Relaxed surfaces of TcLa15O16Se4S8 (Pm)

Miller indices refer to the conventional cell with roughly a = 8.5 Å, b = 8.1 Å, c = 13.0 Å, beta = 90.2°. A slab's termination, or an adsorbate's site, needn't be the most stable one. Unless it was free, the lattice is the bulk crystal's, which may come from another functional.

A (10-1) slab (30 La, 32 O, 16 S, 8 Se and 2 Tc atoms, net moment 7.9 μB), relaxed in r2SCAN with the first 35 atoms held:
88
Lattice="8.1249 0 0 0 15.5493 0 0 0 29.1133" pbc="T T F"
La 2.019 0.881 12.035
La 6.106 0.881 12.035
La 4.062 8.654 12.287
S 2.029 10.95 12.519
S 6.096 10.95 12.519
La 2.055 5.421 12.616
La 6.07 5.421 12.616
La 0 13.285 12.646
La 4.062 13.304 12.658
O 4.062 6.427 13.218
O 0 6.502 13.153
O 2.022 14.43 13.372
O 6.103 14.43 13.372
S 0 2.085 14.19
S 4.062 2.084 14.168
Se 2.082 8.761 14.923
Se 6.043 8.761 14.923
O 1.988 5.241 14.957
O 6.137 5.241 14.957
O 0 12.99 15.003
O 4.062 13.009 15.016
La 0 6.437 15.636
La 4.062 6.408 15.664
La 2.026 14.032 15.754
La 6.099 14.032 15.754
S 0 0.913 16.011
S 4.062 0.909 15.993
La 0 10.861 16.065
La 4.062 10.883 16.113
La 2.061 3.236 16.194
La 6.064 3.236 16.194
O 2.019 11.859 16.752
O 6.106 11.859 16.752
O 0 4.258 17.03
O 4.062 4.316 16.961
Se 2.024 13.459 8.003
Se 6.1 13.459 8.003
O 0 2.333 8.097
O 4.062 2.275 8.093
O 2.023 9.92 8.065
O 6.102 9.92 8.065
La 0 11.032 8.607
La 4.062 11.049 8.568
La 2.049 3.243 8.737
La 6.076 3.243 8.737
S 4.062 5.69 8.702
La 0 0.099 8.952
La 4.062 0.079 8.972
La 2.094 7.895 9.114
La 6.031 7.895 9.114
S 0 5.653 9.285
O 2.024 1.1 9.709
O 6.1 1.1 9.709
O 4.062 8.99 9.936
O 0 8.938 9.952
S 2.05 12.151 10.686
S 6.075 12.151 10.686
O 0 15.33 11.38
O 4.062 15.346 11.394
Se 4.062 3.332 11.543
O 2.004 7.568 11.518
O 6.121 7.568 11.518
Se 0 3.29 11.71
Tc 0 7.902 11.656
S 2.073 7.44 17.867
S 6.052 7.44 17.867
Se 0 14.721 18.34
Se 4.062 14.678 18.357
O 0 10.722 18.504
O 4.062 10.775 18.545
O 2.002 2.918 18.673
O 6.123 2.918 18.673
Tc 0 3.266 18.798
La 2.011 11.793 19.165
La 6.114 11.793 19.165
La 4.062 4.075 19.262
S 2.072 6.4 19.795
S 6.053 6.4 19.795
La 0 8.733 19.771
La 4.062 8.766 19.79
La 2.067 0.915 19.997
La 6.058 0.915 19.997
O 0 1.944 20.342
O 2.011 9.814 20.326
O 6.113 9.814 20.326
O 4.062 1.984 20.437
S 0 13.87 20.531
S 4.062 13.897 20.521

A (101) slab (30 La, 32 O, 16 S, 8 Se and 2 Tc atoms, net moment 7.9 μB), relaxed in r2SCAN with the first 38 atoms held:
88
Lattice="8.1249 0 0 0 15.5037 0 0 0 29.1532" pbc="T T F"
La 0 13.255 12.121
La 4.062 13.274 12.109
La 2.055 5.439 12.191
La 6.07 5.439 12.191
S 2.051 10.983 12.425
S 6.074 10.983 12.425
La 0 8.614 12.469
La 4.062 8.628 12.508
La 2.026 0.898 12.681
La 6.099 0.898 12.681
O 1.988 7.513 13.294
O 6.137 7.513 13.294
O 0 15.296 13.335
O 4.062 15.316 13.323
Se 0 3.414 13.498
Se 4.062 3.398 13.499
S 2.029 12.203 14.209
S 6.096 12.203 14.209
O 4.062 8.978 14.944
O 0 9.018 15.025
O 2.019 0.942 15.072
O 6.106 0.942 15.072
La 2.061 7.844 15.626
La 6.064 7.844 15.626
La 0 15.417 15.712
La 4.062 15.47 15.711
S 0 5.546 15.879
S 4.062 5.526 15.87
La 2.019 3.09 16.118
La 6.106 3.09 16.118
La 4.062 11.071 16.22
Tc 0 10.282 16.628
O 0 2.019 16.871
O 4.062 2.055 16.856
O 1.98 9.882 16.909
O 6.145 9.882 16.909
Se 2.082 13.529 17.179
Se 6.043 13.529 17.179
O 4.062 4.311 8.018
O 2.012 12.005 7.996
O 6.113 12.005 7.996
O 0 4.174 8.102
S 0 0.812 8.155
S 4.062 0.83 8.369
La 2.11 3.199 8.562
La 6.014 3.199 8.562
La 4.062 11.045 8.606
La 0 11.039 8.65
La 2.052 14.136 9.054
La 6.072 14.136 9.054
La 4.062 6.381 9.186
Tc 0 5.485 9.626
O 4.062 13.039 9.705
O 0 13.058 9.726
O 2.02 5.239 9.774
O 6.104 5.239 9.774
Se 2.107 8.91 9.775
Se 6.018 8.91 9.775
S 0 1.565 10.152
S 4.062 2.628 11.206
O 2.044 14.373 11.359
O 6.08 14.373 11.359
O 0 6.415 11.458
O 4.062 6.423 11.485
S 0 6.775 17.693
O 2.011 3.542 18.429
O 6.114 3.542 18.429
S 4.062 7.528 18.518
O 0 10.993 18.506
O 4.062 11.044 18.587
La 0 2.441 19.285
La 4.062 2.495 19.276
La 2.048 10.041 19.342
La 6.077 10.041 19.342
S 2.046 0.104 19.541
S 6.079 0.104 19.541
La 0 13.122 19.586
La 4.062 13.129 19.668
La 1.991 5.523 19.8
La 6.134 5.523 19.8
O 4.062 4.591 20.23
O 0 4.521 20.293
O 2 12.145 20.281
O 6.125 12.145 20.281
Se 0 7.988 20.41
Se 4.062 8.037 20.732
S 2.048 1.279 21.263
S 6.077 1.279 21.263

A (023) slab (60 La, 64 O, 32 S, 16 Se and 4 Tc atoms, net moment 14 μB), relaxed in r2SCAN with the first 88 atoms held:
176
Lattice="8.5007 0 0 0.0833 35.6281 0 0 0 26.0517" pbc="T T F"
O 6.381 4.733 10.826
O 2.1 13.672 10.797
O 6.422 13.668 10.783
O 6.423 22.53 10.811
O 2.107 22.565 10.844
O 2.059 4.779 10.87
O 2.141 31.426 10.861
O 6.463 31.412 10.857
La 2.011 2.443 11.447
La 6.436 2.411 11.426
S 5.426 8.359 11.446
La 6.494 11.242 11.363
La 2.049 11.259 11.378
S 5.357 17.247 11.425
S 3.193 17.263 11.44
La 6.478 20.217 11.434
S 5.468 26.176 11.443
La 2.051 29.065 11.371
S 3.216 35.086 11.448
S 5.387 35.071 11.434
La 4.249 5.497 11.543
S 3.265 8.41 11.464
La 4.235 14.348 11.531
La 2.053 20.241 11.465
La 4.292 23.295 11.528
S 3.307 26.197 11.492
La 4.276 32.202 11.488
La 8.439 5.605 11.644
La 0.044 14.455 11.623
La 8.508 23.386 11.614
La 0.086 32.301 11.589
Se 0.137 8.766 11.756
Se 8.535 17.619 11.774
Se 0.179 26.511 11.829
Se 8.568 35.443 11.783
Tc 6.446 29.701 11.967
O 4.227 3.125 12.091
O 4.282 12.014 12.086
O 4.269 20.927 12.104
O 4.413 29.835 12.093
O 8.463 3.34 12.288
O 8.495 12.227 12.286
O 8.505 21.137 12.306
O 8.441 30.021 12.267
O 6.463 28.703 13.746
O 6.382 1.937 13.773
O 2.065 1.972 13.807
O 2.1 10.833 13.824
O 6.422 10.819 13.82
O 2.1 19.814 13.833
O 6.423 19.767 13.789
O 2.141 28.707 13.76
La 2.009 8.472 14.334
La 2.091 26.293 14.341
La 6.535 26.277 14.325
S 5.426 5.583 14.406
S 3.174 14.492 14.411
S 5.345 14.478 14.397
La 6.478 17.446 14.389
La 2.053 17.478 14.41
S 3.307 23.444 14.427
S 5.468 23.394 14.409
S 3.234 32.297 14.403
S 5.399 32.282 14.388
La 2.095 35.275 14.428
La 6.519 35.252 14.397
La 4.25 2.701 14.491
S 3.265 5.604 14.455
La 4.235 11.609 14.451
La 4.291 20.532 14.506
La 4.276 29.383 14.494
La 8.467 2.793 14.577
La 0.044 11.708 14.552
La 8.48 20.639 14.607
La 0.086 29.49 14.586
Se 8.527 14.85 14.746
Se 0.179 23.801 14.719
Se 0.076 32.654 14.737
Se 0.137 5.918 14.792
Tc 6.405 9.108 14.93
O 4.323 27.049 15.049
O 4.227 0.333 15.067
O 4.372 9.242 15.056
O 4.269 18.16 15.054
O 8.4 9.428 15.23
O 8.537 27.261 15.249
O 8.463 0.543 15.269
O 8.505 18.374 15.251
O 6.416 7.446 7.969
O 2.062 7.469 8.008
O 2.072 16.37 8.032
O 6.43 16.477 8.05
O 6.446 25.304 7.99
O 6.489 34.138 7.98
O 2.134 34.169 7.98
O 2.083 25.349 8.064
S 3.17 2.192 8.523
S 5.316 2.177 8.504
S 5.391 11.063 8.533
La 2.025 13.975 8.533
S 5.302 20.036 8.499
S 3.155 20.051 8.511
La 6.462 22.995 8.547
La 2.118 31.85 8.529
La 2.036 5.171 8.591
La 6.432 5.153 8.555
La 4.281 8.262 8.618
La 8.504 8.335 8.628
S 3.255 11.137 8.566
La 4.193 17.218 8.601
La 0.076 17.31 8.63
La 2.068 23.037 8.574
S 3.36 28.985 8.569
Se 0.216 29.422 8.623
La 6.529 31.779 8.553
La 4.325 34.951 8.587
La 8.549 35.034 8.611
La 4.313 26.123 8.652
La 8.493 26.205 8.679
S 5.494 28.908 8.664
Se 8.495 2.628 8.809
Se 8.507 20.476 8.805
Se 0.138 11.515 8.903
O 4.355 14.841 9.131
Tc 6.403 14.751 9.063
O 4.273 23.704 9.15
O 4.323 32.557 9.139
O 4.241 5.863 9.152
O 8.474 6.081 9.318
O 8.413 15.02 9.272
O 8.503 23.917 9.305
O 8.555 32.778 9.307
O 6.467 26.136 16.648
O 2.086 8.14 16.718
O 6.43 8.141 16.721
O 2.1 16.924 16.722
Tc 6.647 23.959 16.748
O 6.391 17.083 16.781
O 2.129 34.834 16.781
O 6.473 34.817 16.764
O 2.211 25.736 16.861
S 6.761 21.597 17.049
La 6.509 5.724 17.25
La 2.685 23.335 17.236
La 2.007 5.701 17.307
S 3.18 11.667 17.32
S 5.329 11.678 17.315
La 4.354 26.665 17.318
S 3.147 29.487 17.31
S 5.302 29.526 17.326
La 6.536 32.461 17.35
S 3.177 2.775 17.356
S 5.328 2.774 17.354
La 4.226 8.762 17.381
La 2.021 14.618 17.356
La 6.481 14.679 17.354
La 4.196 17.734 17.364
Se 1.803 20.352 17.362
S 4.745 20.948 17.41
La 2.048 32.467 17.36
La 4.309 35.519 17.372
La 8.46 0.033 17.508
La 0.044 8.912 17.51
La 0.054 17.816 17.485
O 4.701 24.248 17.49
La 0.071 26.652 17.454
Se 8.496 12.173 17.626
Se 8.49 29.947 17.634
Se 8.496 3.271 17.663
O 4.268 6.519 17.837
O 4.263 15.444 17.884
O 8.022 24.455 17.942
O 4.296 33.221 17.868
O 8.501 6.731 18.124
O 8.506 15.612 18.14
O 8.55 33.425 18.154
